Computed properties of PbGeTeS4O2 (C2)

PbGeTeS4O2 was derived from PbGeTeO6 (P312; itself a constructed crystal) by replacing 66.7% of the O by S in an ordered pattern.

The geometry is from r2SCAN (our DFT code, 500 eV cutoff) under symmetry constraints. Single-point runs followed with the hybrid HSE06 (VASP).

Computing times, on virtual CPUs of a shared AMD EPYC server
Method | k-points | One run
r2SCAN (our DFT code) | 6×6×5 | 92 s on 1 CPU
TPSS (VASP) | 6×6×5 | not given
MN15 (VASP) | 3×3×3 | not given
HSE06 (VASP) | 3×3×3 | not given
One run is the wall time to compute the 9-atom cell from scratch, at fixed geometry with those k-points, plus any analysis of its bands, orbitals and charges, which differs between methods.

Spin-orbit coupling is left out of the properties listed below, though the crystal holds Pb and Te. The formation energy's elemental references include the S8 molecule.

Property | Method and value
Band gap (eV) | r2SCAN gives 1.11, HSE06 gives 1.62
Formation energy (eV/atom) | r2SCAN gives −0.470
Volume per atom (Å³) | r2SCAN gives 19.92
Harmonic-mean electron mass (m_e) | r2SCAN gives 0.663

In r2SCAN the gap is indirect; the valence edge is mainly S p; the conduction edge is mainly S p and Te s. MN15 typically makes a semiconductor's gap 1.1 eV too wide. The hybrid MN15 in the program VASP disagrees on the band gap, giving 3.24 eV. Local-orbital PBEsol in the program CP2K disagrees on the band gap, giving 0.50 eV. TASK in the program GPAW has no result, as it didn't converge within the allowed steps.

At 0 K, r2SCAN finds no imaginary vibration at the zone centre, though PBEsol in our DFT code finds almost no stiffness against one strain. Its r2SCAN energy of mixing from PbGeTeO6 and PbGeTeS6 in the P312 structure is +50 meV/atom.

data_PbGeTeS4O2
_symmetry_space_group_name_H-M 'C2'
_symmetry_Int_Tables_number 5
_cell_length_a 5.615
_cell_length_b 10.447
_cell_length_c 6.146
_cell_angle_alpha 90
_cell_angle_beta 95.86
_cell_angle_gamma 90
loop_
_atom_site_label
_atom_site_fract_x
_atom_site_fract_y
_atom_site_fract_z
O1 0.3195 0.3145 0.6559
S1 0.1195 0.5037 0.2726
S2 0.1514 0.2027 0.235
Ge1 0 0.3433 0.5
Te1 0 0.6866 0.5
Pb1 0 0.9282 0